Relaxed surfaces of CaAuSn (F-43m)

Miller indices refer to the conventional cell with roughly a = 6.8 Å. A slab's termination, or an adsorbate's site, needn't be the most stable one. Unless it was free, the lattice is the bulk crystal's, which may come from another functional.

A (100) slab (10 Au, 10 Ca and 10 Sn atoms), relaxed in r2SCAN:
30
Lattice="6.7851 0 0 0 6.7851 0 0 0 31.9827" pbc="T T F"
Au 1.696 5.089 8.091
Ca 3.581 0.19 9.133
Ca 6.596 3.203 9.133
Sn 3.372 3.412 9.32
Sn 0.021 6.765 9.32
Au 1.696 1.696 10.875
Au 5.089 5.089 10.869
Sn 0.019 3.404 12.549
Sn 3.373 6.773 12.549
Ca 6.765 0.012 12.632
Ca 3.412 3.38 12.632
Au 5.089 1.696 14.313
Au 1.696 5.089 14.267
Sn 0.004 0 15.991
Ca 3.378 0 15.991
Ca 0.014 3.393 15.991
Sn 3.388 3.393 15.991
Au 1.696 1.696 17.716
Au 5.089 5.089 17.669
Sn 3.373 0.012 19.434
Sn 0.019 3.381 19.434
Ca 3.412 3.405 19.351
Ca 6.765 6.773 19.351
Au 5.089 1.696 21.113
Au 1.696 5.089 21.108
Sn 0.021 0.02 22.663
Sn 3.372 3.373 22.663
Ca 6.596 3.583 22.85
Ca 3.581 6.595 22.85
Au 1.696 1.696 23.892

A (100) slab (5 Au, 5 Ca and 5 Sn atoms), relaxed in r2SCAN with the first 6 atoms held:
15
Lattice="4.7978 0 0 0 4.7978 0 0 0 30.2864" pbc="T T F"
Sn 0 0 12.599
Ca 2.399 2.399 12.599
Au 0 2.399 14.295
Ca 0 0 15.991
Sn 2.399 2.399 15.991
Au 2.399 0 17.688
Au 0 2.399 7.786
Sn 2.399 2.399 9.15
Ca 0 0 9.272
Au 2.399 0 10.916
Ca 2.399 2.399 19.336
Sn 0 0 19.472
Au 0 2.399 21.137
Sn 2.399 2.399 22.616
Ca 0 0 22.883

A (110) slab (6 Au, 6 Ca and 6 Sn atoms), relaxed in r2SCAN:
18
Lattice="4.7978 0 0 0 6.7851 0 0 0 27.0144" pbc="T T F"
Ca 0 3.441 7.453
Sn 0 0.162 7.607
Au 2.399 1.536 7.687
Au 0 5.071 9.832
Sn 2.399 3.34 9.872
Ca 2.399 6.703 10.051
Sn 0 0.035 12.349
Au 2.399 1.732 12.347
Ca 0 3.425 12.271
Ca 2.399 0.032 14.744
Sn 2.399 3.428 14.665
Au 0 5.125 14.668
Ca 0 3.31 16.964
Sn 0 6.732 17.143
Au 2.399 1.679 17.183
Au 0 4.928 19.327
Sn 2.399 3.554 19.408
Ca 2.399 0.049 19.562

A (111) slab (4 Au, 4 Ca and 4 Sn atoms), relaxed in r2SCAN with the first 6 atoms held:
12
Lattice="4.7978 0 0 -2.3989 4.155 0 0 0 28.7308" pbc="T T F"
Ca 2.399 1.385 11.427
Au 0 0 12.407
Sn 0 2.77 13.386
Ca 0 0 15.345
Au 0 2.77 16.324
Sn 2.399 1.385 17.303
Ca 0 2.77 7.572
Au 2.399 1.385 8.573
Sn 0 0 9.296
Ca 0 2.77 19.246
Au 2.399 1.385 20.372
Sn 0 0 20.99

A (331) slab (10 Au, 10 Ca and 10 Sn atoms), relaxed in r2SCAN with the first 12 atoms held:
30
Lattice="4.7978 0 0 2.3989 10.4565 0 0 0 29.8077" pbc="T T F"
Ca 4.798 4.403 12.18
Au 2.399 2.752 12.569
Sn 4.798 1.101 12.958
Ca 2.399 8.255 13.736
Au 4.798 6.604 14.126
Sn 2.399 4.953 14.515
Ca 2.399 1.651 15.293
Au 0 0 15.682
Sn 4.798 8.805 16.071
Ca 4.798 5.503 16.85
Au 2.399 3.852 17.239
Sn 4.798 2.201 17.628
Ca 4.797 3.154 7.643
Au 2.398 1.388 8.015
Sn 4.797 0.008 8.278
Ca 2.398 7.197 8.998
Au 4.797 5.467 9.535
Sn 2.398 3.891 9.706
Ca 2.399 0.531 10.7
Au 2.399 9.313 10.987
Sn 4.798 7.693 11.352
Ca 2.398 9.382 18.455
Au 4.797 7.686 18.841
Sn 2.4 6.015 19.217
Ca 2.399 2.473 19.852
Au 4.798 0.88 20.723
Sn 4.798 9.839 20.814
Ca 4.799 6.624 21.584
Au 2.4 4.699 21.678
Sn 4.799 3.38 22.026

A (310) slab (20 Au, 20 Ca and 20 Sn atoms), relaxed in r2SCAN with the first 18 atoms held:
60
Lattice="10.7281 0 0 0 13.5701 0 0 0 25.7481" pbc="T T F"
Ca 5.364 0 11.801
Au 0 1.696 11.801
Sn 5.364 3.393 11.801
Ca 5.364 6.785 11.801
Au 0 8.481 11.801
Sn 5.364 10.178 11.801
Sn 8.583 0 12.874
Ca 8.583 3.393 12.874
Au 3.218 5.089 12.874
Sn 8.583 6.785 12.874
Ca 8.583 10.178 12.874
Au 3.218 11.874 12.874
Ca 1.073 0 13.947
Au 6.437 1.696 13.947
Sn 1.073 3.393 13.947
Ca 1.073 6.785 13.947
Au 6.437 8.481 13.947
Sn 1.073 10.178 13.947
Ca 3.233 13.083 7.705
Sn 1.867 2.274 7.912
Sn 6.75 7.053 8.612
Sn 6.283 13.493 8.587
Ca 6.46 10.212 8.658
Ca 4.554 4.69 8.789
Au 1.322 4.798 8.828
Au 0.86 11.807 9.043
Ca 9.476 0.241 9.482
Au 4.262 1.69 9.516
Au 7.083 2.37 9.49
Au 4.375 8.042 9.526
Ca 9.758 6.818 9.553
Sn 9.637 3.471 9.734
Sn 9.574 10.142 9.718
Au 7.401 5.068 10.515
Sn 2.152 6.724 10.617
Sn 2.12 0.016 10.709
Ca 2.293 9.996 10.746
Au 7.566 11.917 10.755
Ca 2.165 3.278 10.997
Ca 4.272 3.278 14.751
Sn 4.317 0.016 15.039
Ca 4.144 9.996 15.002
Au 9.599 11.917 14.993
Sn 4.285 6.724 15.131
Au 9.764 5.068 15.234
Sn 7.528 3.471 16.014
Sn 7.591 10.142 16.03
Au 2.175 1.69 16.232
Ca 7.407 6.818 16.195
Au 2.061 8.042 16.222
Ca 7.689 0.241 16.267
Au 10.082 2.37 16.259
Au 5.577 11.807 16.705
Au 5.115 4.798 16.92
Ca 1.883 4.69 16.959
Sn 10.415 7.053 17.137
Ca 10.705 10.212 17.091
Sn 0.154 13.493 17.162
Sn 4.57 2.274 17.836
Ca 3.204 13.083 18.043

A (211) slab (30 Au, 30 Ca and 30 Sn atoms), relaxed in r2SCAN with the first 27 atoms held:
90
Lattice="11.7521 0 0 0 14.3933 0 0 0 28.87" pbc="T T F"
Sn 0 2.399 13.05
Ca 5.876 2.399 13.05
Au 8.814 2.399 13.05
Sn 0 7.197 13.05
Ca 5.876 7.197 13.05
Au 8.814 7.197 13.05
Sn 0 11.994 13.05
Ca 5.876 11.994 13.05
Au 8.814 11.994 13.05
Ca 1.959 0 14.435
Au 4.897 0 14.435
Sn 7.835 0 14.435
Ca 1.959 4.798 14.435
Au 4.897 4.798 14.435
Sn 7.835 4.798 14.435
Ca 1.959 9.596 14.435
Au 4.897 9.596 14.435
Sn 7.835 9.596 14.435
Au 0.979 2.399 15.82
Sn 3.917 2.399 15.82
Ca 9.793 2.399 15.82
Au 0.979 7.197 15.82
Sn 3.917 7.197 15.82
Ca 9.793 7.197 15.82
Au 0.979 11.994 15.82
Sn 3.917 11.994 15.82
Ca 9.793 11.994 15.82
Sn 3.465 2.306 7.925
Sn 3.469 12.102 7.939
Ca 5.866 0.006 8.554
Ca 5.93 4.761 8.719
Ca 5.933 9.635 8.724
Sn 11.439 8.632 8.799
Au 1.911 4.232 8.895
Sn 11.438 5.778 8.853
Au 1.903 10.177 8.883
Sn 1.958 0.011 8.965
Au 8.959 4.723 9.027
Au 8.959 9.673 9.018
Au 8.972 0.002 9.05
Ca 11.222 2.396 9.117
Ca 11.225 12.004 9.133
Sn 7.958 7.197 9.965
Sn 7.992 2.414 10.078
Sn 7.997 11.982 10.078
Au 5.241 2.383 10.218
Au 5.249 12.018 10.22
Ca 2.202 7.209 10.295
Au 5.196 7.198 10.275
Ca 2.457 2.429 11.185
Ca 2.46 11.964 11.18
Sn 4.302 0 11.571
Au 0.901 4.884 11.613
Sn 4.184 4.884 11.571
Au 0.888 9.525 11.6
Sn 4.189 9.51 11.573
Au 0.839 14.391 11.589
Ca 9.723 0 11.792
Ca 9.744 4.825 11.76
Ca 9.741 9.564 11.752
Sn 11.692 0.025 16.995
Sn 11.717 4.764 17.109
Ca 5.858 0.15 17.249
Ca 5.887 4.71 17.217
Au 8.777 4.795 17.201
Ca 5.919 9.5 17.185
Sn 0.018 9.623 17.2
Au 8.833 9.588 17.22
Au 8.815 0.02 17.26
Sn 7.793 12.018 18.44
Au 4.89 11.998 18.51
Ca 1.933 12.311 18.528
Ca 2.098 1.961 18.632
Ca 1.92 7.276 18.62
Sn 7.926 2.375 18.742
Sn 7.801 7.136 18.666
Au 4.922 7.155 18.738
Au 5.11 2.406 19.078
Au 1.18 4.615 19.538
Sn 3.912 4.763 19.8
Sn 3.858 9.618 19.75
Ca 10.258 0.208 19.871
Ca 9.811 4.782 19.855
Ca 9.833 9.356 19.942
Au 1.097 9.919 19.852
Sn 4.223 14.387 20.195
Au 1.537 14.007 20.735
Au 9.045 12.029 20.837
Ca 5.982 11.88 21.155
Sn 11.694 11.853 21.409
